Relaxed structures from a DFT study of an O vacancy near the interface of amorphous Al2O3 on amorphous InGaZnO4

They can include metastable forms and reference structures, such as a clean host or a free molecule. Learned potentials proposed many of the starting structures, and made any amorphous part.

A reaction's end (Al52Ga20H2In20O157Zn20, charge +2), relaxed in r2SCAN:
271
Lattice="11 0 0 0 11 0 0 0 25.6374" pbc="T T T"
O 7.525 9.489 0.231
O 0.276 9.906 0.246
Ga 8.3 3.72 0.292
In 2.531 3.895 0.465
Zn 6.943 0.279 0.713
Zn 3.546 0.543 0.708
O 5.686 7.181 0.687
Ga 5.766 5.295 1
In 9.375 9.099 1.013
O 8.935 5.303 1.107
In 3.558 7.503 1.08
O 5.871 3.235 1.161
In 10.913 6.137 1.175
O 1.376 7.698 1.155
O 3.87 5.292 1.394
O 9.064 2.62 1.602
Zn 10.964 2.887 1.622
O 3.328 9.821 1.647
O 0.409 0.968 1.733
O 3.1 2.214 1.695
Zn 1.439 9.617 1.851
O 0.902 4.458 2.186
O 5.853 0.394 2.42
O 8.747 10.633 2.427
O 9.537 7.581 2.524
Ga 5.809 2.231 2.637
O 6.31 5.472 2.87
Ga 10.331 0.304 3.042
Zn 8.413 5.818 2.952
O 4.152 7.592 3.104
Zn 4.361 4.808 3.28
Ga 2.837 2.049 3.49
Zn 8.863 2.884 3.485
O 0.343 9.729 3.507
In 4.213 9.828 3.546
O 0.861 6.708 3.737
O 7.121 2.282 3.949
O 4.574 2.879 3.919
Ga 1.051 4.854 4.019
Ga 10.593 8.017 3.982
O 9.534 4.566 4.139
In 7.287 10.88 4.066
O 2.932 0.397 4.239
In 5.959 7.176 4.215
Zn 2.671 7.141 4.276
O 6.021 9.244 4.314
O 1.573 2.989 4.413
O 10.073 1.44 4.473
O 2.99 5.22 4.554
O 7.859 6.721 4.993
Zn 1.543 10.251 5.022
O 2.865 8.851 5.119
O 8.644 10.009 5.431
Ga 5.773 2.491 5.507
Zn 0.043 2.879 5.717
O 6.379 0.778 5.811
O 10.497 8.07 5.8
In 8.481 4.808 5.928
O 0.717 4.856 5.972
O 4.941 6.837 6.048
O 6.528 4.053 6.243
In 2.692 3.989 6.302
In 9.638 0.53 6.392
In 8.508 8.149 6.514
O 4.123 2.361 6.555
Zn 0.224 6.526 6.746
O 0.682 10.732 6.688
O 9.331 2.825 6.769
In 3.788 8.287 6.925
Zn 2.758 0.908 7.048
O 1.401 2.438 7.161
Zn 5.383 5.358 7.152
O 4.084 10.371 7.286
O 9.289 6.144 7.389
O 1.66 7.688 7.584
In 6.327 10.838 7.618
O 7.001 8.808 7.79
Ga 0.716 9.312 7.876
O 3.847 4.502 8.009
O 8.428 0.471 8.092
In 8.081 2.599 8.541
Ga 4.372 2.702 8.512
O 6.07 1.9 8.575
O 10.048 9.035 8.646
H 7.453 4.423 8.764
In 0.449 2.932 8.945
O 4.224 8.291 9.033
O 3.296 1.149 9.09
O 5.781 6.053 9.11
Zn 8.895 5.417 9.153
H 6.578 5.487 9.228
Ga 3.862 10.194 9.193
O 1.933 9.692 9.312
O 0.006 0.993 9.513
Zn 2.13 7.591 9.55
O 9.648 3.685 9.62
In 6.312 8.215 9.679
O 5.692 10.42 9.742
In 9.342 10.913 9.954
O 1.84 3.877 10.065
Zn 1.676 0.386 10.198
O 8.249 7.019 10.179
Ga 9.924 7.905 10.159
O 4.574 3.388 10.331
Ga 4.496 5.241 10.341
O 0.359 6.802 10.297
Zn 6.101 1.281 10.515
O 8.066 1.519 10.54
O 3.118 6.454 10.729
Ga 2.978 2.927 11.263
O 9.712 9.365 11.302
In 1.205 5.282 11.606
O 2.192 1.355 11.718
In 9.195 2.781 11.791
O 3.375 9.396 11.791
O 5.423 5.959 11.86
Ga 4.216 7.558 11.911
O 5.9 8.518 11.897
Zn 7.531 6.284 11.993
O 5.193 1.263 12.193
O 10.979 3.635 12.257
O 8.158 4.542 12.348
Zn 4.969 10.367 12.415
O 2.939 4.266 12.486
O 10.124 1.02 12.755
Ga 0.938 1.243 13.061
Ga 9.804 8.955 13.113
O 8.291 7.769 13.177
Ga 2.296 9.117 13.316
Zn 4.392 4.969 13.44
O 0.555 8.264 13.367
O 3.31 7.363 13.467
Ga 5.936 2.067 13.648
O 0.604 5.604 13.613
O 7.8 2.185 13.692
Ga 6.697 8.465 13.756
O 5.908 3.876 13.943
O 1.535 10.734 13.915
Al 7.774 4.084 14.022
O 6.23 10.216 14.028
Al 0.085 3.987 14.068
O 1.039 2.517 14.318
Al 0.653 6.981 14.622
O 9.496 9.932 14.608
In 9.305 1.064 14.791
O 9.443 3.787 14.812
O 7.49 5.607 14.997
O 3.151 9.243 15.072
O 5.757 7.633 15.196
O 5.324 1.481 15.331
O 4.16 5.716 15.326
Al 3.677 7.524 15.309
O 10.218 7.24 15.589
Al 6.17 10.95 15.648
O 2 6.788 15.694
Al 1.985 10.438 15.661
O 3.09 3.424 15.819
Al 5.861 5.71 15.819
O 0.673 4.275 16.04
Al 8.653 6.501 16.046
Al 1.431 2.527 16.073
Al 2.462 5.066 16.068
Al 9.857 8.977 16.084
O 7.812 0.321 16.197
O 2.28 1.01 16.297
O 10.549 1.873 16.439
Al 4.608 2.775 16.4
O 8.207 8.258 16.353
O 0.5 9.662 16.363
Al 9.829 3.569 16.651
O 5.776 4.108 16.737
O 5.537 9.765 16.777
Al 6.536 8.244 16.925
O 8.091 2.795 17.222
O 8.933 5.137 17.17
O 6.669 6.412 17.343
O 3.972 7.671 17.279
Al 7.298 4.304 17.612
O 2.746 10.167 17.676
Al 7.905 1.143 17.767
O 2.521 5.226 17.838
Al 4.208 9.315 17.847
O 4.318 1.946 17.915
O 1.549 2.59 18.047
Al 2.652 1.065 18.137
Al 1.003 9.589 18.079
Al 2.749 6.885 18.332
O 10.327 3.513 18.483
O 10.192 9.098 18.532
O 6.494 0.534 18.645
Al 10.897 1.791 18.644
Al 1.168 4.312 18.64
O 1.386 7.954 18.563
O 9.335 0.806 18.74
O 6.751 8.514 18.707
O 0.889 0.211 18.827
O 0.126 5.749 18.887
Al 7.211 6.794 19.133
Al 9.466 5.048 19.204
O 7.47 4.742 19.315
O 8.949 6.835 19.311
Al 10.703 7.441 19.266
Al 5.129 1.523 19.464
O 4.559 9.352 19.634
Al 9.483 10.296 19.648
Al 6.39 9.977 19.791
O 3.353 0.901 19.877
O 3.469 6.742 19.942
O 1.892 4.244 20.34
O 5.96 6.398 20.341
O 0.454 1.919 20.448
O 5.988 2.811 20.456
O 8 10.177 20.515
Al 0.98 0.202 20.719
Al 4.849 7.77 20.739
Al 6.16 4.631 20.772
O 5.576 0.36 20.881
O 9.773 4.711 20.936
O 2.082 9.768 20.857
Al 3.77 10.492 20.944
O 0.105 7.485 20.999
Al 2.955 5.481 21.058
O 10.454 10.364 21.078
Al 1.307 3.005 21.475
O 6.201 8.782 21.472
O 4.387 4.59 21.648
Al 6.591 1.664 21.817
Al 0.055 5.789 21.805
Al 1.668 8.173 21.766
O 3.614 8.222 22.014
Al 7.594 9.619 22.141
O 8.262 2.338 22.247
O 1.823 6.28 22.154
O 7.197 4.858 22.286
Al 8.876 4.181 22.377
O 1.001 0.468 22.544
O 2.695 2.46 22.51
O 0.438 3.978 22.634
O 3.875 10.934 22.764
Al 4.144 3.379 22.919
Al 10.615 10.234 22.866
O 6.992 0.104 23.026
O 9.064 9.079 23
O 5.604 2.395 23.137
O 9.791 5.932 23.098
Al 2.475 0.853 23.312
O 0.771 8.851 23.282
Al 4.134 7.898 23.64
Al 6.591 5.766 23.681
O 5.028 6.434 23.666
Al 9.278 7.458 23.759
Al 5.35 10.823 23.757
Al 8.692 1.698 23.86
O 10.002 0.528 24.199
O 9.317 3.527 24.209
O 7.578 7.17 24.204
Al 0.093 3.951 24.322
O 5.332 9.118 24.268
O 4.059 3.485 24.698
O 2.821 8.021 24.789
O 2.16 0.542 24.983
Al 5.706 2.622 25.017
Al 1.032 8.379 25.015
O 6.713 4.611 25.069
O 7.498 1.952 25.176
O 0.988 5.158 25.228
O 10.258 7.655 25.238
Al 6.534 8.215 25.202
O 5.192 0.802 25.256
O 0.609 2.592 25.345
Al 0.445 0.741 25.492

A reaction's end (Al52Ga20H2In20O157Zn20, charge +2), relaxed in r2SCAN:
271
Lattice="11 0 0 0 11 0 0 0 25.6374" pbc="T T T"
O 7.52 9.47 0.218
O 0.268 9.893 0.244
Ga 8.292 3.706 0.285
In 2.518 3.876 0.441
Zn 6.937 0.257 0.685
Zn 3.538 0.514 0.684
O 5.683 7.166 0.688
Ga 5.755 5.28 0.989
In 9.367 9.079 1.004
O 5.851 3.214 1.141
O 8.933 5.288 1.101
In 3.549 7.483 1.067
In 10.911 6.122 1.179
O 1.367 7.683 1.15
O 3.859 5.272 1.374
O 9.038 2.609 1.61
Zn 10.937 2.879 1.613
O 3.317 9.787 1.614
O 0.398 0.961 1.728
O 3.085 2.195 1.664
Zn 1.428 9.599 1.849
O 0.893 4.434 2.186
O 5.821 0.342 2.39
O 8.735 10.618 2.41
O 9.509 7.569 2.527
Ga 5.777 2.18 2.588
O 6.295 5.439 2.867
Zn 8.397 5.797 2.94
Ga 10.316 0.291 3.03
O 4.143 7.558 3.096
Zn 4.336 4.785 3.255
Ga 2.787 2.029 3.451
Zn 8.825 2.85 3.499
O 0.326 9.719 3.501
In 4.211 9.805 3.504
O 0.833 6.689 3.711
O 7.08 2.206 3.915
O 4.542 2.838 3.875
Ga 1.019 4.838 4.02
Ga 10.576 8.008 3.978
In 7.28 10.831 4.04
O 9.525 4.537 4.117
O 2.914 0.374 4.175
Zn 2.642 7.126 4.243
In 5.939 7.133 4.222
O 6.011 9.201 4.289
O 1.56 2.973 4.423
O 10.059 1.417 4.471
O 2.972 5.206 4.53
O 7.834 6.669 5.012
Zn 1.53 10.272 5.011
O 2.83 8.851 5.062
Ga 5.667 2.355 5.419
O 8.636 9.981 5.42
Zn 0.074 2.841 5.744
O 6.35 0.7 5.791
O 10.48 8.048 5.793
In 8.59 4.815 5.95
O 0.701 4.871 5.974
O 6.512 3.976 6.09
O 4.892 6.871 6.06
In 2.716 4.012 6.293
In 9.638 0.495 6.383
O 4.104 2.343 6.537
In 8.491 8.127 6.511
O 0.694 10.741 6.698
O 9.356 2.818 6.765
Zn 0.232 6.546 6.784
In 3.733 8.375 6.875
Zn 2.714 0.952 7.109
H 6.538 3.834 7.054
O 1.401 2.503 7.219
O 4.052 10.425 7.285
O 9.266 6.169 7.425
Zn 5.266 5.801 7.536
O 1.665 7.717 7.602
In 6.33 10.821 7.632
O 6.994 8.787 7.796
O 3.91 4.504 7.949
Ga 0.745 9.338 7.927
O 8.444 0.431 8.094
H 7.425 4.301 8.318
O 6.093 1.916 8.544
Ga 4.397 2.74 8.521
In 8.154 2.528 8.588
O 10.091 9.055 8.703
In 0.378 3.073 8.97
O 4.198 8.307 8.972
O 3.326 1.209 9.106
Zn 8.505 5.462 9.129
Ga 3.859 10.215 9.199
O 5.977 6.07 9.282
O 1.951 9.776 9.333
O 10.958 1.106 9.513
O 9.537 3.792 9.637
Zn 2.268 7.581 9.572
In 6.314 8.171 9.698
O 5.684 10.419 9.733
In 9.384 10.89 9.985
Zn 1.657 0.507 10.145
O 1.839 3.932 10.062
Ga 10.016 7.891 10.209
O 4.619 3.42 10.345
O 8.338 7.055 10.255
O 0.522 6.894 10.374
Zn 6.104 1.28 10.507
Ga 4.772 5.271 10.474
O 8.082 1.491 10.555
O 3.284 6.431 10.755
Ga 2.993 2.98 11.237
O 9.777 9.369 11.345
In 1.272 5.326 11.647
O 2.206 1.403 11.701
In 9.209 2.792 11.801
O 3.401 9.378 11.807
O 5.926 8.528 11.91
Zn 7.613 6.3 12.05
Ga 4.259 7.547 11.981
O 5.512 5.967 12.065
O 5.223 1.25 12.195
O 10.989 3.674 12.251
O 8.147 4.521 12.371
Zn 4.984 10.361 12.424
O 2.947 4.253 12.527
O 10.147 1.033 12.754
Ga 0.965 1.262 13.05
O 8.326 7.783 13.229
Ga 9.833 8.976 13.158
Ga 2.306 9.115 13.319
O 0.57 8.273 13.416
Zn 4.397 4.93 13.501
O 3.289 7.358 13.498
Ga 5.957 2.036 13.662
O 7.82 2.17 13.707
O 0.627 5.615 13.652
Ga 6.716 8.464 13.776
O 1.563 10.75 13.898
O 5.915 3.836 13.994
Al 7.773 4.068 14.046
O 6.246 10.214 14.042
Al 0.088 3.997 14.063
O 1.028 2.522 14.327
Al 0.665 6.993 14.667
O 9.521 9.942 14.659
In 9.327 1.063 14.803
O 9.453 3.791 14.823
O 7.495 5.601 15.012
O 3.168 9.253 15.081
O 5.76 7.631 15.207
O 5.327 1.464 15.342
Al 3.681 7.53 15.329
O 4.163 5.719 15.354
O 10.233 7.246 15.639
Al 1.997 10.45 15.643
O 2.01 6.795 15.74
Al 6.182 10.944 15.661
O 3.097 3.425 15.819
Al 5.866 5.713 15.834
Al 1.437 2.531 16.078
O 0.681 4.274 16.07
Al 2.471 5.066 16.086
Al 8.66 6.505 16.055
O 7.82 0.325 16.208
Al 9.868 8.984 16.154
O 2.287 1.014 16.297
Al 4.618 2.775 16.397
O 8.203 8.257 16.359
O 0.534 9.663 16.357
O 10.559 1.874 16.457
Al 9.841 3.575 16.658
O 5.778 4.109 16.753
O 5.548 9.763 16.789
Al 6.538 8.24 16.935
O 8.097 2.799 17.228
O 8.937 5.139 17.182
O 3.981 7.676 17.292
O 6.67 6.411 17.357
Al 7.302 4.306 17.619
O 2.766 10.18 17.694
Al 7.906 1.148 17.77
O 4.324 1.95 17.914
O 2.536 5.22 17.855
Al 4.219 9.319 17.856
Al 2.663 1.069 18.135
O 1.557 2.585 18.053
Al 1.03 9.595 18.067
Al 2.749 6.886 18.331
O 10.333 3.512 18.49
O 10.178 9.095 18.471
O 6.496 0.536 18.649
Al 10.899 1.787 18.634
Al 1.168 4.309 18.634
O 1.389 7.962 18.569
O 9.335 0.804 18.74
O 6.753 8.512 18.717
O 0.884 0.203 18.825
O 0.13 5.752 18.875
Al 7.213 6.793 19.141
Al 9.47 5.051 19.198
O 7.473 4.745 19.322
O 8.953 6.841 19.314
Al 10.706 7.44 19.252
Al 5.132 1.525 19.462
O 4.565 9.353 19.642
Al 9.484 10.284 19.627
Al 6.393 9.978 19.793
O 3.359 0.906 19.878
O 3.467 6.744 19.944
O 1.882 4.242 20.341
O 5.961 6.398 20.349
O 0.448 1.909 20.445
O 5.991 2.811 20.452
O 8.007 10.168 20.51
Al 0.975 0.193 20.71
Al 4.849 7.77 20.741
Al 6.161 4.629 20.768
O 5.581 0.36 20.884
O 9.774 4.711 20.93
O 2.087 9.766 20.855
Al 3.77 10.494 20.938
O 0.108 7.483 20.987
Al 2.952 5.478 21.052
O 10.458 10.333 21.058
Al 1.298 2.998 21.468
O 6.2 8.782 21.481
O 4.383 4.585 21.642
Al 6.594 1.663 21.808
Al 0.054 5.785 21.796
Al 1.67 8.167 21.759
O 3.611 8.212 22.015
Al 7.599 9.614 22.136
O 8.264 2.33 22.238
O 1.819 6.273 22.152
O 7.197 4.848 22.283
Al 8.879 4.173 22.369
O 0.989 0.456 22.536
O 2.687 2.449 22.5
O 0.426 3.965 22.631
O 3.87 10.928 22.758
Al 4.138 3.367 22.903
Al 10.612 10.218 22.853
O 7 0.098 23.027
O 9.065 9.067 22.994
O 5.602 2.389 23.126
O 9.792 5.923 23.093
Al 2.465 0.842 23.3
O 0.769 8.84 23.277
Al 4.128 7.884 23.637
Al 6.59 5.752 23.677
O 5.028 6.424 23.673
Al 5.349 10.808 23.741
Al 8.683 1.68 23.85
Al 9.275 7.447 23.754
O 9.995 0.513 24.192
O 9.306 3.516 24.206
O 7.576 7.156 24.199
Al 0.079 3.943 24.317
O 5.323 9.107 24.267
O 4.051 3.473 24.682
O 2.811 8 24.782
O 2.146 0.531 24.97
Al 5.697 2.608 25
Al 1.025 8.366 25.009
O 6.709 4.599 25.067
O 5.185 0.789 25.24
O 7.491 1.937 25.169
O 0.978 5.146 25.225
O 10.253 7.64 25.234
Al 6.525 8.197 25.194
O 0.594 2.582 25.34
Al 0.433 0.729 25.484

A reaction's end (Al52Ga20H2In20O157Zn20, charge +2), relaxed in r2SCAN:
271
Lattice="11 0 0 0 11 0 0 0 25.6374" pbc="T T T"
O 7.499 9.503 0.248
O 0.265 9.882 0.225
Ga 8.271 3.699 0.322
In 2.489 3.87 0.484
Zn 6.981 0.323 0.744
Zn 3.526 0.567 0.707
O 5.665 7.194 0.701
Ga 5.737 5.294 0.988
In 9.363 9.062 0.978
In 3.54 7.481 1.078
O 5.877 3.242 1.175
O 8.925 5.257 1.17
In 10.912 6.111 1.198
O 1.368 7.691 1.154
O 3.838 5.285 1.374
Zn 10.938 2.852 1.621
O 0.383 0.93 1.721
O 3.044 2.184 1.716
O 9.018 2.573 1.65
O 3.326 9.881 1.723
Zn 1.431 9.61 1.822
O 0.882 4.424 2.17
O 8.776 10.551 2.43
O 6.085 0.558 2.527
O 9.522 7.57 2.512
Ga 5.939 2.387 2.749
O 6.254 5.463 2.844
Ga 10.343 0.243 3.04
Zn 8.391 5.801 2.983
O 4.09 7.568 3.115
Zn 4.26 4.775 3.255
Ga 2.879 2.039 3.526
Zn 8.947 2.836 3.537
O 0.372 9.689 3.52
In 4.123 9.764 3.64
O 0.796 6.635 3.706
O 4.559 2.893 3.92
Ga 10.573 7.984 3.978
In 7.319 10.695 4.041
O 7.122 2.865 4.103
Ga 0.849 4.774 4.065
O 9.759 4.513 4.157
Zn 2.586 7.072 4.243
In 5.923 7.09 4.196
O 1.508 2.947 4.33
O 5.956 9.176 4.349
O 2.958 0.426 4.44
O 10.017 1.343 4.492
O 2.931 5.185 4.569
O 7.875 6.558 4.905
O 2.825 8.771 5.146
Zn 1.514 10.194 5.068
O 8.663 9.851 5.382
Ga 5.973 2.57 5.611
Zn 0.26 2.58 5.726
O 6.642 0.836 5.769
O 10.484 7.967 5.796
In 8.726 4.735 5.958
O 0.727 4.831 6.106
O 5.016 6.706 6.063
In 9.606 0.383 6.399
In 2.767 4.101 6.376
O 4.318 2.469 6.537
In 8.479 8.01 6.467
O 6.924 3.889 6.741
O 0.607 10.674 6.677
Zn 3.022 0.949 6.836
Zn 0.266 6.526 6.831
O 9.66 2.734 6.906
In 3.85 8.2 6.894
O 1.619 2.425 7.158
O 4.202 10.329 7.178
Zn 5.654 5.397 7.321
O 9.194 6.146 7.45
In 6.365 10.759 7.546
O 1.687 7.694 7.62
O 6.988 8.719 7.71
Ga 0.772 9.323 7.931
O 4.002 4.564 8.018
O 8.402 0.397 8.073
In 8.025 2.513 8.424
Ga 4.405 2.725 8.54
O 6.07 1.862 8.628
In 0.176 3.127 8.692
O 10.115 9.091 8.727
O 3.391 1.122 8.964
O 4.254 8.271 8.96
Ga 3.904 10.195 9.118
Zn 8.326 5.584 9.168
O 6.2 5.931 9.152
O 2.001 9.79 9.287
O 10.934 1.18 9.399
O 9.233 3.881 9.443
Zn 2.251 7.599 9.576
In 6.345 8.144 9.651
O 5.739 10.342 9.672
Zn 1.683 0.632 9.919
O 1.563 3.985 9.938
In 9.428 10.923 9.967
Ga 4.75 5.277 10.246
Ga 9.995 7.96 10.241
O 4.407 3.435 10.322
O 8.298 7.178 10.298
O 0.484 6.946 10.382
Zn 6.165 1.131 10.517
O 8.112 1.463 10.512
H 6.605 3.571 10.482
O 3.302 6.425 10.649
H 6.978 3.936 11.025
Ga 2.758 3.099 11.144
O 9.789 9.426 11.373
O 2.121 1.451 11.579
In 1.072 5.341 11.616
In 9.132 2.752 11.805
O 3.395 9.332 11.769
O 5.494 5.919 11.905
Ga 4.26 7.502 11.918
O 5.923 8.491 11.919
Zn 7.57 6.341 12.073
O 5.235 1.19 12.164
O 10.916 3.625 12.232
O 8.209 4.587 12.407
Zn 4.949 10.317 12.432
O 2.765 4.323 12.486
O 10.106 1.005 12.75
Ga 0.935 1.251 12.974
Ga 9.82 9.016 13.183
O 8.324 7.804 13.255
Ga 2.292 9.078 13.269
Zn 4.328 4.929 13.379
O 3.296 7.317 13.445
O 0.549 8.271 13.418
Ga 5.912 2.041 13.616
O 0.434 5.623 13.624
O 7.78 2.181 13.654
Ga 6.698 8.467 13.777
O 1.58 10.749 13.819
O 5.871 3.854 13.907
Al 7.745 4.071 14.037
O 6.222 10.209 14.043
Al 0.036 3.968 14.061
O 0.98 2.481 14.297
Al 0.605 6.98 14.658
O 9.516 9.957 14.7
In 9.307 1.081 14.796
O 9.407 3.721 14.836
O 7.477 5.593 15.007
O 3.139 9.226 15.039
O 5.734 7.614 15.197
O 5.304 1.472 15.308
O 4.139 5.692 15.306
Al 3.656 7.503 15.284
Al 1.973 10.448 15.566
Al 6.158 10.951 15.65
O 1.986 6.761 15.677
O 10.217 7.254 15.683
O 3.071 3.402 15.795
Al 5.835 5.703 15.801
Al 1.414 2.508 16.049
O 0.659 4.256 16.018
Al 2.454 5.046 16.054
Al 8.635 6.512 16.055
O 7.789 0.357 16.195
Al 9.856 8.99 16.204
O 2.27 0.99 16.274
O 0.546 9.659 16.331
Al 4.596 2.766 16.376
O 8.171 8.26 16.351
O 10.547 1.862 16.475
Al 9.813 3.56 16.663
O 5.763 4.097 16.714
O 5.53 9.76 16.777
Al 6.508 8.228 16.92
O 8.923 5.136 17.173
O 8.077 2.807 17.251
O 6.646 6.391 17.343
O 3.952 7.667 17.273
Al 7.274 4.321 17.605
O 2.775 10.186 17.711
Al 7.885 1.151 17.77
O 2.51 5.213 17.826
O 4.318 1.944 17.899
Al 4.212 9.304 17.853
O 1.551 2.575 18.035
Al 1.047 9.599 18.033
Al 2.66 1.061 18.117
Al 2.731 6.874 18.321
O 10.152 9.095 18.408
O 10.33 3.511 18.484
O 1.373 7.962 18.547
O 6.48 0.529 18.649
Al 10.889 1.776 18.609
Al 1.159 4.296 18.632
O 9.319 0.799 18.733
O 6.72 8.498 18.706
O 0.866 0.191 18.815
O 0.123 5.747 18.871
Al 7.193 6.783 19.133
Al 9.456 5.05 19.181
Al 10.694 7.439 19.223
O 7.449 4.753 19.314
O 8.939 6.843 19.289
Al 5.12 1.527 19.459
O 4.553 9.349 19.646
Al 9.476 10.276 19.606
Al 6.38 9.971 19.787
O 3.349 0.915 19.874
O 3.445 6.736 19.937
O 1.874 4.233 20.338
O 5.941 6.396 20.349
O 0.443 1.903 20.432
O 5.973 2.814 20.463
O 8 10.148 20.497
Al 0.969 0.189 20.698
Al 4.832 7.77 20.739
Al 6.146 4.632 20.778
O 5.571 0.361 20.884
O 9.752 4.719 20.916
O 2.088 9.769 20.858
Al 3.768 10.507 20.938
O 0.095 7.492 20.962
O 10.453 10.321 21.04
Al 2.936 5.473 21.056
Al 1.278 2.993 21.468
O 6.186 8.78 21.482
O 4.365 4.587 21.667
Al 1.659 8.165 21.747
Al 6.576 1.669 21.823
Al 0.027 5.796 21.773
O 3.594 8.193 22.019
O 1.788 6.268 22.142
Al 7.582 9.62 22.132
O 8.249 2.347 22.251
O 7.184 4.861 22.29
Al 8.873 4.191 22.373
O 0.977 0.45 22.532
O 2.664 2.457 22.52
O 0.383 3.952 22.624
Al 10.601 10.215 22.84
O 3.868 10.936 22.767
Al 4.119 3.37 22.934
O 6.987 0.107 23.026
O 9.051 9.075 22.994
O 9.765 5.934 23.071
O 5.582 2.382 23.153
Al 2.452 0.839 23.302
O 0.754 8.829 23.267
Al 4.125 7.9 23.643
Al 6.582 5.767 23.688
O 5.018 6.436 23.695
Al 9.262 7.452 23.749
Al 5.344 10.832 23.767
Al 8.682 1.702 23.858
O 9.984 0.518 24.19
O 9.296 3.531 24.233
O 7.567 7.174 24.221
Al 0.073 3.936 24.32
O 5.318 9.124 24.268
O 4.035 3.462 24.72
O 2.813 8.034 24.797
O 2.144 0.526 24.976
Al 5.686 2.612 25.039
Al 1.018 8.358 24.999
O 6.702 4.617 25.075
O 7.491 1.955 25.182
O 0.967 5.148 25.22
O 10.249 7.623 25.229
Al 6.514 8.225 25.209
O 5.194 0.79 25.289
O 0.582 2.572 25.345
Al 0.424 0.72 25.474
